Relaxed point defects in Pt16Mg24Zn9 (R3m)

Each is one defect in a periodic cell, named by the atoms that it adds and removes. Nearby atoms may have rearranged, and its site needn't be the most stable one. Unless it was free, the lattice is the bulk crystal's, which may come from another functional.

One Pt vacancy (Mg24Pt15Zn9), relaxed in PBEsol:
48
Lattice="4.1933 7.2631 0 0 -14.5261 0 0 -24.2102 -13.6091" pbc="T T T"
Mg 1.728 -34.892 -13.233
Mg 0 -31.899 -13.233
Mg 2.465 -27.629 -13.233
Zn 0 -29.052 -12.692
Mg 2.507 -30.5 -12.17
Mg 0 -26.158 -12.17
Mg 1.686 -23.237 -12.17
Pt 0 -30.833 -10.766
Pt 1.542 -28.162 -10.766
Pt 2.652 -20.899 -10.766
Mg 2.492 -25.649 -10.498
Mg 0 -21.333 -10.498
Mg 1.702 -18.386 -10.498
Pt 0 -24.21 -10.297
Zn 0 -26.631 -9.306
Zn 2.096 -23 -9.306
Zn 2.097 -15.737 -9.306
Pt 0 -29.052 -8.3
Mg 1.699 -20.349 -8.132
Mg 0 -17.407 -8.132
Mg 2.495 -13.086 -8.132
Pt 1.545 -25.102 -7.839
Pt 0 -22.427 -7.839
Pt 2.649 -17.839 -7.839
Mg 1.701 -15.508 -6.444
Mg 0 -12.562 -6.444
Mg 2.493 -8.245 -6.444
Zn 0 -24.21 -5.898
Mg 0 -21.344 -5.384
Mg 1.711 -18.38 -5.384
Mg 2.482 -11.117 -5.384
Pt 2.639 -16.05 -3.95
Pt 0 -11.479 -3.95
Pt 1.555 -8.786 -3.95
Mg 0 -16.488 -3.691
Mg 1.699 -13.545 -3.691
Mg 2.495 -6.282 -3.691
Pt 0 -19.368 -3.562
Zn 2.148 -10.924 -2.513
Zn 0 -7.204 -2.513
Zn 2.045 -3.661 -2.513
Zn 0 -9.684 -1.871
Mg 0 -12.629 -1.324
Mg 2.55 -8.212 -1.324
Mg 1.643 -0.949 -1.324
Pt 1.546 -5.735 -1.009
Pt 0 -3.057 -1.009
Pt 2.647 1.528 -1.009
